Relaxed surfaces of LaY3O6 (Ia-3)

Miller indices refer to the conventional cell with roughly a = 10.7 Å. A slab's termination, or an adsorbate's site, needn't be the most stable one. Unless it was free, the lattice is the bulk crystal's, which may come from another functional.

A (111) slab (16 La, 96 O and 48 Y atoms), relaxed in PBEsol:
160
Lattice="15.1695 0 0 7.5848 13.1372 0 0 0 27.0672" pbc="T T F"
O 5.675 3.195 7.925
O 9.566 3.317 7.925
O 7.514 6.625 7.925
O 7.858 0.035 8.272
O 3.686 6.314 8.272
O 11.21 6.787 8.272
O 11.179 0.073 8.402
O 2.058 3.419 8.402
O 15.325 6.741 8.407
O 9.517 9.645 8.402
O 13.345 9.632 8.407
O 16.838 9.902 8.407
La 7.585 4.379 8.509
La 15.264 4.442 8.831
Y 13.241 7.435 8.792
Y 17.28 7.749 8.792
La 11.384 10.834 8.831
La 18.86 10.998 8.831
Y 14.988 11.09 8.792
Y 6.054 1.259 8.866
Y 11.052 4.613 8.866
Y 5.649 7.265 8.866
Y 9.517 1.386 8.979
Y 4.026 4.202 8.979
Y 9.211 7.549 8.979
Y 13.007 0.929 9.285
Y 1.886 1.408 9.285
Y 7.861 10.8 9.285
O 14.895 2.068 9.38
O 21.101 11.865 9.38
O 9.513 12.341 9.38
O 13.129 5.207 9.614
O 19.266 8.767 9.614
O 13.114 12.301 9.614
O 4.016 1.827 9.739
O 11.579 2.564 9.739
O 7.159 8.746 9.739
O 7.537 2.331 9.967
O 5.835 5.444 9.967
O 9.382 5.362 9.967
O 16.97 7.604 10.943
O 13.27 7.776 10.943
O 15.269 10.895 10.943
O 15.498 4.431 11.164
O 11.258 10.637 11.164
O 18.753 11.206 11.164
O 9.606 0.816 11.25
O 3.489 4.41 11.25
O 9.66 7.911 11.25
O 13.278 0.816 11.461
O 1.652 1.23 11.461
O 7.824 11.091 11.461
Y 14.909 2.367 11.831
Y 13.496 5.591 11.774
Y 18.749 8.892 11.774
Y 20.834 11.728 11.831
Y 13.264 11.791 11.774
Y 9.765 12.179 11.831
La 3.824 2.221 12.034
La 11.334 2.202 12.034
La 7.596 8.715 12.034
La 15.17 8.758 12.013
Y 7.832 2.102 12.132
Y 5.489 5.303 12.132
Y 9.433 5.732 12.132
Y 17.103 5.711 12.131
Y 11.564 8.607 12.131
Y 16.842 11.956 12.131
O 5.906 3.149 12.561
O 9.489 3.54 12.561
O 7.359 6.448 12.561
O 11.563 6.31 12.659
O 19.093 6.859 12.659
O 14.852 13.106 12.659
O 13.185 3.593 12.75
O 20.635 9.622 12.75
O 11.688 13.06 12.75
O 15.064 6.605 13.048
O 17.087 9.743 13.048
O 13.357 9.926 13.048
O 15.275 2.153 14.019
O 9.397 11.969 14.019
O 20.837 12.152 14.019
O 17.154 5.166 14.317
O 11.066 8.835 14.317
O 17.288 12.273 14.317
O 11.246 1.899 14.408
O 3.607 2.449 14.408
O 7.902 8.789 14.408
O 7.81 2.31 14.507
O 5.68 5.218 14.507
O 9.264 5.609 14.507
Y 3.605 0.151 14.936
Y 5.736 3.026 14.935
Y 13.236 3.047 14.936
Y 9.681 3.455 14.935
Y 7.337 6.656 14.935
Y 5.913 9.939 14.936
La 7.574 0.043 15.033
La 11.345 6.538 15.033
La 3.835 6.557 15.033
La 0 0 15.054
Y 15.43 6.391 15.237
Y 12.989 9.716 15.237
Y 17.089 10.167 15.237
Y 16.843 3.167 15.293
Y 9.491 10.104 15.293
Y 19.175 13.003 15.293
O 13.517 7.528 15.606
O 17.061 7.942 15.606
O 14.931 10.804 15.606
O 5.51 0.847 15.817
O 11.681 4.348 15.817
O 5.564 7.942 15.817
O 14.841 4.327 15.903
O 19.171 10.689 15.903
O 11.496 11.258 15.903
O 1.9 0.982 16.124
O 13.369 1.154 16.124
O 7.486 11.001 16.124
O 9.335 3.314 17.1
O 5.787 3.396 17.1
O 7.632 6.427 17.1
O 8.01 0.012 17.328
O 3.59 6.194 17.328
O 11.154 6.931 17.328
O 17.21 3.552 17.453
O 9.64 9.594 17.453
O 18.658 13.129 17.453
O 15.444 6.69 17.687
O 13.241 9.554 17.687
O 16.823 10.03 17.687
Y 13.284 7.35 17.783
Y 17.332 7.829 17.783
Y 14.893 11.095 17.783
Y 5.959 1.209 18.088
Y 11.143 4.556 18.088
Y 5.652 7.372 18.088
Y 9.521 1.493 18.201
Y 4.118 4.145 18.201
La 15.075 4.316 18.236
Y 9.116 7.499 18.201
La 19.064 10.897 18.236
La 11.37 11.061 18.236
Y 13.059 1.009 18.275
Y 1.929 1.323 18.275
Y 7.766 10.805 18.275
La 7.585 4.379 18.559
O 15.014 2.017 18.66
O 13.111 5.339 18.665
O 19.16 8.685 18.665
O 21.085 11.994 18.66
O 9.409 12.264 18.66
O 13.237 12.25 18.665
O 3.96 1.971 18.795
O 11.483 2.444 18.795
O 7.312 8.723 18.795
O 7.655 2.133 19.142
O 5.604 5.441 19.142
O 9.495 5.563 19.142

A (332) slab (20 La, 120 O and 60 Y atoms), relaxed in PBEsol with the first 80 atoms held:
200
Lattice="15.1695 0 0 0 17.7878 0 0 0 27.842" pbc="T T F"
Y 4.012 16.077 11.729
Y 5.908 13.03 11.904
O 13.067 17.137 12.113
O 2.004 8.199 12.186
Y 1.896 13.217 12.234
Y 9.481 13.217 12.234
O 9.274 8.638 12.299
Y 13.054 12.843 12.301
O 0.115 5.146 12.394
O 5.695 8.296 12.359
O 9.487 17.308 12.415
O 5.797 17.504 12.38
Y 7.365 9.796 12.475
O 14.969 13.99 12.479
O 11.492 14.435 12.58
O 3.592 5.507 12.673
La 3.792 9.702 12.674
La 11.377 9.702 12.674
O 3.993 13.898 12.675
O 11.262 4.97 12.768
O 13.267 2.097 12.933
O 7.785 5.415 12.869
Y 0.219 9.609 12.872
O 1.788 1.901 12.967
Y 9.7 6.562 13.047
O 13.48 10.767 13.049
O 1.89 11.108 12.988
O 7.47 14.259 12.954
Y 5.689 6.188 13.113
Y 13.273 6.188 13.113
O 9.688 2.268 13.235
O 5.58 11.206 13.161
Y 1.677 6.375 13.444
Y 3.573 3.328 13.619
La 0 3.234 13.817
La 7.585 3.234 13.817
O 11.692 7.62 13.795
O 14.854 7.625 13.784
O 3.477 16.637 13.839
O 0.315 16.631 13.851
Y 11.597 3.141 14.016
Y 13.493 0.094 14.19
O 5.482 4.201 14.4
Y 1.896 0.281 14.521
Y 9.481 0.281 14.521
O 9.589 13.05 14.473
O 13.28 13.148 14.646
O 1.689 13.489 14.586
Y 5.469 17.694 14.588
O 1.903 4.371 14.702
O 13.382 4.567 14.667
O 7.699 9.997 14.681
O 7.384 1.053 14.766
Y 14.95 14.647 14.762
O 3.907 1.498 14.867
O 11.577 0.961 14.962
O 11.177 10.359 14.96
La 3.792 14.554 14.961
La 11.377 14.554 14.961
O 3.678 9.821 15.055
O 15.055 1.322 15.241
O 5.682 6.948 15.22
O 0.2 10.266 15.156
Y 7.804 14.46 15.159
O 9.373 6.752 15.254
Y 2.116 11.413 15.334
O 5.895 15.618 15.336
O 9.475 15.96 15.275
Y 5.689 11.039 15.4
Y 13.273 11.039 15.4
O 13.165 16.058 15.448
O 2.103 7.119 15.522
Y 9.261 11.226 15.731
Y 11.158 8.179 15.906
O 7.9 3.695 16.138
O 11.062 3.7 16.126
La 0 8.085 16.104
La 7.585 8.085 16.104
O 4.107 12.471 16.082
O 7.27 12.476 16.071
O 15.13 13.194 7.859
O 3.58 13.524 8.165
O 11.222 12.932 8.286
O 7.699 13.583 8.304
O 13.239 9.88 8.475
O 1.954 10.023 8.481
Y 9.872 14.439 8.632
Y 5.588 14.076 8.713
Y 13.281 14.107 8.711
O 9.634 10.222 8.89
La 15.111 11.146 8.877
Y 1.541 14.261 8.927
Y 3.417 11.445 9.135
La 7.756 11.353 9.196
O 11.612 15.567 9.191
O 0.266 6.884 9.364
Y 11.629 11.067 9.396
O 14.857 15.382 9.405
O 3.595 6.981 9.514
Y 13.623 8.159 9.756
O 5.524 12.242 9.786
Y 1.889 8.323 9.88
O 9.496 3.481 10.109
O 13.334 3.477 10.102
O 1.691 3.741 10.08
Y 9.475 8.403 10.109
O 7.326 9.123 10.117
O 1.793 12.426 10.124
O 13.39 12.465 10.102
O 7.545 0.358 10.217
Y 5.425 7.988 10.179
Y 14.982 4.94 10.26
O 4.02 9.673 10.347
La 11.392 4.682 10.42
La 3.664 4.901 10.384
O 3.71 0.185 10.529
O 11.204 0.737 10.495
O 11.574 8.892 10.484
O 9.489 6.273 10.642
O 5.671 15.011 10.61
O 0.165 0.731 10.692
O 5.927 5.865 10.711
O 15.084 9.404 10.674
O 9.355 14.787 10.668
Y 2.1 1.69 10.836
Y 7.844 4.757 10.751
Y 5.643 1.255 10.926
Y 13.251 1.386 10.886
O 13.106 6.269 10.878
O 2.156 15.161 10.932
Y 9.268 1.518 11.079
Y 11.221 16.359 11.221
La 7.632 16.217 11.449
La 0.053 16.256 11.443
O 4.117 2.835 11.499
O 11 11.742 11.544
O 7.881 11.752 11.476
O 7.149 2.829 11.562
Y 3.992 7.976 16.286
Y 5.922 4.898 16.476
O 2.067 0.122 16.746
O 13.058 9.032 16.682
O 9.202 0.611 16.931
Y 7.3 1.704 16.903
Y 13.038 4.693 16.934
Y 1.872 5.08 16.891
Y 9.515 5.13 16.87
O 9.478 9.254 16.941
O 5.767 9.401 16.937
O 5.674 0.181 17.007
O 14.97 5.861 17.04
O 0.068 14.779 16.96
La 3.747 1.706 17.22
O 11.417 6.363 17.227
O 3.596 15.31 17.157
La 11.461 1.565 17.277
O 4.028 5.775 17.316
O 11.154 14.603 17.291
Y 0.179 1.435 17.368
O 13.487 2.579 17.39
O 1.828 2.946 17.462
O 7.449 6.196 17.495
O 1.777 11.646 17.513
O 13.346 11.781 17.483
O 7.832 15.125 17.501
Y 5.686 15.801 17.539
Y 9.741 16.254 17.453
O 5.597 3.02 17.56
O 9.626 12.014 17.79
Y 13.259 15.88 17.763
Y 1.54 15.986 17.89
O 11.571 17.276 18.115
O 0.395 8.522 18.342
Y 3.562 13.045 18.267
O 14.928 17.289 18.29
La 7.475 12.858 18.402
O 3.516 8.426 18.456
Y 11.716 12.732 18.461
La 15.167 12.982 18.701
O 5.532 13.95 18.713
Y 13.528 9.786 18.852
Y 1.898 10.077 18.939
Y 9.557 10.009 18.984
O 9.47 5.118 19.088
O 13.198 5.145 19.104
Y 5.481 9.622 19.087
O 1.922 14.222 19.121
O 13.218 14.161 19.135
O 1.766 5.756 19.158
Y 14.874 6.524 19.158
O 7.428 10.686 19.254
O 3.909 11.09 19.348
O 11.55 10.734 19.446
La 3.835 6.45 19.461
Y 7.897 6.555 19.544
La 11.434 6.473 19.571
O 9.414 7.945 19.722
O 0.067 10.906 19.73
O 13.22 7.859 19.825
O 5.909 7.537 19.897

A (332) slab (20 La, 120 O and 60 Y atoms), relaxed in PBEsol with the first 77 atoms held:
200
Lattice="15.1695 0 0 0 17.7878 0 0 0 27.9369" pbc="T T F"
O 13.28 3.445 11.82
O 1.689 3.787 11.76
Y 5.469 7.992 11.762
O 13.382 12.653 11.841
O 7.699 0.295 11.855
Y 14.95 4.945 11.936
O 7.384 9.139 11.94
O 1.903 12.457 11.876
O 3.907 9.584 12.041
O 11.177 0.656 12.134
La 3.792 4.851 12.135
La 11.377 4.851 12.135
O 11.577 9.046 12.136
O 3.678 0.119 12.229
O 0.2 0.564 12.33
Y 7.804 4.758 12.333
O 9.475 6.257 12.449
O 15.055 9.407 12.415
O 9.373 14.838 12.428
O 5.682 15.033 12.394
Y 2.116 1.711 12.508
O 5.895 5.916 12.51
Y 5.689 1.336 12.574
Y 13.273 1.336 12.574
O 13.165 6.355 12.622
O 2.103 15.204 12.696
Y 9.261 1.523 12.905
Y 11.158 16.264 13.08
O 7.27 2.774 13.245
O 4.107 2.768 13.256
O 7.9 11.78 13.312
O 11.062 11.785 13.3
La 0 16.171 13.278
La 7.585 16.171 13.278
Y 4.012 16.077 13.477
Y 5.908 13.03 13.651
O 2.004 8.199 13.934
O 13.067 17.137 13.861
O 9.274 8.638 14.047
Y 13.054 12.843 14.048
Y 1.896 13.217 13.982
Y 9.481 13.217 13.982
O 0.115 5.146 14.142
O 5.695 8.296 14.107
O 5.797 17.504 14.128
Y 7.365 9.796 14.223
O 14.969 13.99 14.227
O 9.487 17.308 14.163
O 11.492 14.435 14.328
O 3.592 5.507 14.421
La 3.792 9.702 14.422
La 11.377 9.702 14.422
O 3.993 13.898 14.423
O 11.262 4.97 14.516
O 7.785 5.415 14.617
Y 0.219 9.609 14.62
O 1.788 1.901 14.715
O 13.267 2.097 14.681
O 1.89 11.108 14.736
O 7.47 14.259 14.702
Y 9.7 6.562 14.795
O 13.48 10.767 14.797
Y 5.689 6.188 14.861
Y 13.273 6.188 14.861
O 5.58 11.206 14.909
O 9.688 2.268 14.983
Y 1.677 6.375 15.192
Y 3.573 3.328 15.367
O 11.692 7.62 15.543
O 14.854 7.625 15.532
La 0 3.234 15.565
La 7.585 3.234 15.565
O 0.315 16.631 15.599
O 3.477 16.637 15.587
Y 11.597 3.141 15.764
Y 13.493 0.094 15.938
O 5.482 4.201 16.148
O 9.495 5.204 7.948
O 5.782 5.119 7.967
O 2.088 5.524 8.374
La 7.594 6.446 8.66
Y 11.076 6.458 8.731
O 7.858 2.026 8.809
La 0.049 6.495 8.753
O 11.205 2.091 8.923
Y 4.143 6.149 8.979
Y 6.106 3.322 9.171
O 13.118 7.164 9.239
Y 9.512 3.452 9.31
O 14.918 4.289 9.521
O 9.25 16.662 9.539
Y 13.018 3.082 9.634
Y 1.897 3.605 9.556
O 5.791 7.522 9.584
O 1.955 16.426 9.591
O 5.743 16.405 9.595
Y 7.399 0.076 9.724
O 9.539 7.438 9.686
O 15.14 13.371 9.674
La 11.243 0.012 9.848
O 11.527 4.681 9.8
O 4.028 4.109 9.891
O 3.623 13.541 9.884
La 3.816 17.642 9.874
O 11.288 13.189 9.959
O 1.917 1.477 10.074
O 7.536 4.594 10.12
O 7.711 13.566 10.103
O 13.518 1.003 10.173
O 1.9 10.043 10.181
O 13.261 10.16 10.214
Y 0.271 17.686 10.212
O 5.529 1.471 10.339
Y 9.67 14.593 10.295
Y 13.234 14.187 10.407
Y 5.642 14.274 10.362
Y 1.675 14.431 10.53
O 9.613 10.452 10.696
La 15.152 11.288 10.725
O 0.348 6.873 10.915
Y 3.479 11.495 10.85
O 3.452 6.874 11.025
La 7.642 11.344 10.989
O 11.683 15.79 10.963
O 14.742 15.803 11.011
Y 11.577 11.245 11.112
Y 13.44 8.267 11.291
O 9.602 3.314 11.624
O 5.479 12.262 11.582
Y 1.929 8.435 11.665
Y 9.474 8.423 11.683
Y 1.895 0.269 16.246
O 9.572 13.07 16.228
Y 9.519 0.289 16.268
O 1.661 13.479 16.3
Y 5.397 17.663 16.303
O 1.908 4.362 16.416
O 13.376 4.551 16.38
O 7.65 9.911 16.421
O 7.362 0.998 16.517
O 13.325 13.099 16.462
Y 14.951 14.624 16.508
O 11.168 10.49 16.636
O 3.898 1.515 16.674
O 3.553 9.695 16.743
O 11.592 0.986 16.79
La 11.399 14.446 16.764
La 3.727 14.453 16.838
Y 2.139 11.371 16.907
O 15.052 1.311 16.964
O 9.346 6.806 16.968
O 5.742 6.905 16.954
O 0.245 10.246 16.967
Y 13.282 10.951 17.003
Y 7.818 14.344 16.984
O 5.875 15.599 17.096
O 9.555 15.986 17.052
O 13.169 16.073 17.136
Y 5.654 10.995 17.213
O 2.034 7.107 17.266
Y 9.114 11.129 17.375
O 3.976 12.361 17.569
Y 11.14 8.216 17.725
O 7.289 12.409 17.735
O 8.018 3.607 17.818
O 11.072 3.674 17.853
Y 4.107 7.851 17.93
La 15.059 8.007 17.86
La 7.573 8.127 18.165
O 13.114 9.084 18.162
Y 5.934 4.949 18.306
Y 9.513 5.251 18.393
O 2.011 0.168 18.451
Y 13.045 4.811 18.52
Y 1.925 5.106 18.467
Y 7.333 1.683 18.604
O 5.608 9.275 18.601
O 9.484 9.363 18.593
O 5.649 0.185 18.721
O 9.258 0.627 18.708
O 15.01 5.834 18.725
O 0.119 14.935 18.67
O 11.468 6.285 18.834
O 3.945 5.806 18.905
La 3.784 1.775 18.986
O 11.429 14.779 19.044
Y 0.152 1.564 19.112
La 11.437 1.649 19.05
O 3.624 15.44 19.14
O 1.817 2.995 19.238
O 7.628 6.03 19.176
O 7.815 15.314 19.225
Y 5.767 15.926 19.203
Y 9.795 16.248 19.213
O 13.491 2.774 19.288
O 5.643 2.967 19.256
Y 13.27 16.005 19.295
Y 1.542 16.179 19.52
O 11.697 17.377 19.848
O 14.958 17.394 20.062

A (110) slab (8 La, 48 O and 24 Y atoms), relaxed in PBEsol with the first 34 atoms held:
80
Lattice="9.2894 0 0 -3.0965 8.7581 0 0 0 29.4478" pbc="T T F"
O 8.22 2.131 11.813
La 0 0 11.927
La 3.096 4.379 11.927
O -2.028 6.627 12.042
O 3.651 2.066 12.128
Y 6.014 2.316 12.147
O 0.731 4.33 12.242
Y 6.014 5.601 13.604
O 0.554 7.551 13.617
O 1.069 1.165 13.715
O 5.638 0.86 13.817
Y -0.179 3.031 13.824
Y 2.917 7.41 13.824
O 5.124 7.792 13.83
O 6.935 3.586 13.932
Y 3.276 0.968 14.043
O 3.838 5.229 14.03
O 0.742 4.322 15.405
O 6.924 6.32 15.519
Y -2.917 8.631 15.5
O 3.828 2.487 15.605
La 6.193 2.19 15.72
La 0 6.569 15.72
O 8.558 1.892 15.835
Y 2.917 4.506 15.939
O 2.365 6.817 15.92
O 2.355 0.057 16.035
Y -0.179 3.411 17.397
O 5.451 7.908 17.409
O 5.451 0.794 17.508
Y 3.276 1.348 17.616
O 6.747 3.519 17.622
O 4.165 5.345 17.61
Y 6.372 5.727 17.616
O 6.894 0.001 7.932
O 3.806 2.039 7.956
La 6.194 2.148 8.124
Y 3.324 4.161 8.15
La -0.031 6.523 8.153
O -2.169 7.095 8.176
O 2.24 6.062 8.315
O -0.803 2.33 8.434
Y 8.982 0.097 8.488
O 5.328 4.4 8.628
Y 2.89 7.744 9.686
O -0.702 5.194 9.848
O 2.349 3.461 9.879
O 0.543 7.845 9.905
Y 3.275 1.329 9.999
Y 6.384 5.745 9.995
O 1.058 0.967 10.074
O 5.096 7.59 10.136
O 5.61 1.223 10.185
Y 0.147 3.109 10.231
O 5.473 4.443 11.636
Y 0.198 6.434 11.703
O 2.517 6.7 11.71
O 2.05 3.24 17.755
O -0.531 5.599 17.847
Y 3.287 7.51 17.789
O 2.302 0.043 19.219
Y 6.336 2.061 19.287
O -0.593 2.266 19.256
O 2.047 6.497 19.429
O 4.147 2.195 19.604
La 3.197 4.346 19.648
La 6.133 8.704 19.586
O 6.778 6.389 19.696
Y -0.178 6.664 19.845
O 3.77 8.721 19.839
Y 2.773 1.153 21.063
Y -0.176 3.002 21.244
O 6.717 3.171 21.153
O 1.95 3.262 21.157
Y 2.818 7.431 21.198
O 4.303 5.826 21.344
O -0.644 5.201 21.398
Y 6.461 5.212 21.442
O 0.615 0.915 21.541
O 0.802 8.078 21.488

A (201) slab (20 La, 120 O and 60 Y atoms), relaxed in PBEsol:
200
Lattice="10.7265 0 0 0 23.9851 0 0 0 28.9187" pbc="T T F"
O 9.409 0.387 8.147
O 4.065 6.016 8.141
O 1.318 12.38 8.147
O 6.661 18.009 8.141
Y 2.859 4.361 8.59
Y 7.868 16.353 8.59
Y 0.276 10.716 8.896
Y 10.45 22.709 8.896
O 1.565 8.937 9.026
O 9.162 20.93 9.026
O 1.408 2.776 9.229
O 9.318 14.769 9.229
O 4.232 2.959 9.295
O 9.43 9.032 9.334
O 6.495 14.952 9.295
O 1.296 21.024 9.334
La 5.413 7.017 9.458
La 5.314 19.009 9.458
La 0.035 7.258 9.569
La 10.692 19.25 9.569
Y 8.428 1.121 9.791
Y 2.922 1.223 9.839
Y 2.299 13.113 9.791
Y 7.804 13.216 9.839
O 1.68 5.444 10.062
O 9.047 17.437 10.062
O 6.659 11.337 10.156
O 9.451 11.735 10.196
O 4.067 23.33 10.156
O 1.275 23.727 10.196
O 6.261 5.254 10.386
O 4.465 17.246 10.386
O 9.505 5.502 10.584
O 1.636 11.244 10.643
O 1.221 17.495 10.584
O 9.091 23.236 10.643
Y 0.158 3.811 10.659
Y 10.569 15.803 10.659
Y 2.562 9.226 10.902
Y 8.128 9.87 10.894
Y 8.165 21.218 10.902
Y 2.598 21.862 10.894
O 6.727 1.639 11.127
Y 5.361 3.429 11.134
O 4 13.632 11.127
Y 5.366 15.421 11.134
O 6.965 7.95 11.172
O 3.761 19.942 11.172
O 3.99 7.54 11.335
O 6.737 19.532 11.335
O 9.571 2.102 11.364
O 1.155 14.095 11.364
O 1.063 7.878 11.621
O 9.664 19.87 11.621
O 3.717 1.747 11.787
O 7.009 13.739 11.787
Y 7.758 5.96 11.911
Y 2.969 17.952 11.911
La 5.434 11.948 12.036
La 5.293 23.941 12.036
La 0.05 0.056 12.138
Y 2.43 5.988 12.072
La 10.676 12.048 12.138
Y 8.297 17.981 12.072
O 1.179 4.037 12.534
O 3.855 10.199 12.452
O 9.547 16.029 12.534
O 6.872 22.192 12.452
O 3.959 4.484 12.585
O 9.653 9.995 12.619
O 6.768 16.477 12.585
O 1.073 21.987 12.619
O 6.944 4.004 12.818
O 3.782 15.997 12.818
Y 5.433 8.506 12.883
Y 5.293 20.498 12.883
O 6.807 10.233 12.956
O 3.919 22.225 12.956
Y 7.994 2.106 13.134
Y 2.732 14.098 13.134
Y 2.713 2.698 13.512
O 9.323 6.481 13.544
Y 10.692 8.237 13.524
Y 8.013 14.691 13.512
O 1.403 18.474 13.544
Y 0.034 20.23 13.524
O 1.585 0.777 13.757
O 6.482 6.793 13.802
O 9.142 12.77 13.757
O 4.244 18.785 13.802
O 9.296 0.32 13.994
O 6.436 0.803 14.041
O 1.43 12.313 13.994
O 4.291 12.796 14.041
O 1.589 6.56 14.085
O 9.137 18.553 14.085
La 0 4.797 14.459
La 5.363 4.797 14.459
Y 3.053 10.793 14.459
Y 8.34 10.793 14.459
La 0 16.79 14.459
La 5.363 16.79 14.459
Y 2.387 22.786 14.459
Y 7.674 22.786 14.459
O 9.137 3.034 14.834
O 1.589 15.026 14.834
O 4.291 8.791 14.877
O 1.43 9.274 14.925
O 6.436 20.784 14.877
O 9.296 21.266 14.925
O 4.244 2.801 15.116
O 6.482 14.794 15.116
O 9.142 8.817 15.162
O 1.585 20.809 15.162
Y 0.034 1.357 15.395
O 1.403 3.113 15.375
Y 8.013 6.896 15.407
Y 10.692 13.349 15.395
O 9.323 15.106 15.375
Y 2.713 18.888 15.407
Y 2.732 7.488 15.785
Y 7.994 19.481 15.785
Y 5.293 1.088 16.035
O 6.807 11.354 15.962
Y 5.433 13.081 16.035
O 3.919 23.346 15.962
O 3.782 5.59 16.101
O 6.944 17.582 16.101
O 6.768 5.11 16.334
O 9.653 11.592 16.3
O 3.959 17.102 16.334
O 1.073 23.584 16.3
O 9.547 5.558 16.385
O 1.179 17.55 16.385
O 3.855 11.387 16.467
O 6.872 23.38 16.467
Y 8.297 3.606 16.847
La 10.676 9.538 16.78
Y 2.43 15.598 16.847
La 0.05 21.531 16.78
La 5.434 9.638 16.883
La 5.293 21.631 16.883
Y 2.969 3.634 17.007
Y 7.758 15.627 17.007
O 7.009 7.847 17.132
O 3.717 19.84 17.132
O 9.664 1.716 17.298
O 1.063 13.709 17.298
O 6.737 2.054 17.584
O 1.155 7.492 17.554
O 3.99 14.047 17.584
O 9.571 19.484 17.554
O 3.761 1.644 17.747
O 6.965 13.637 17.747
Y 5.366 6.165 17.785
O 4 7.955 17.792
Y 5.361 18.158 17.785
O 6.727 19.948 17.792
Y 8.165 0.369 18.017
Y 8.128 11.717 18.025
Y 2.562 12.361 18.017
Y 2.598 23.709 18.025
O 1.221 4.092 18.335
Y 10.569 5.783 18.259
O 1.636 10.343 18.275
O 9.505 16.084 18.335
Y 0.158 17.776 18.259
O 9.091 22.335 18.275
O 4.465 4.34 18.533
O 6.261 16.333 18.533
O 9.451 9.852 18.723
O 1.275 21.844 18.723
O 6.659 10.25 18.763
O 4.067 22.242 18.763
O 9.047 4.15 18.857
O 1.68 16.143 18.857
Y 7.804 8.371 19.08
Y 2.299 8.473 19.128
Y 2.922 20.363 19.08
Y 8.428 20.466 19.128
La 10.692 2.337 19.349
La 0.035 14.329 19.349
La 5.314 2.577 19.461
La 5.413 14.57 19.461
O 1.296 0.563 19.585
O 6.495 6.635 19.623
O 9.43 12.555 19.585
O 4.232 18.628 19.623
O 9.318 6.818 19.69
O 1.408 18.811 19.69
O 9.162 0.657 19.893
O 1.565 12.65 19.893
Y 0.276 10.87 20.022
Y 10.45 22.863 20.022
Y 7.868 5.233 20.329
Y 2.859 17.226 20.329
O 6.661 3.578 20.778
O 1.318 9.207 20.772
O 4.065 15.57 20.778
O 9.409 21.2 20.772
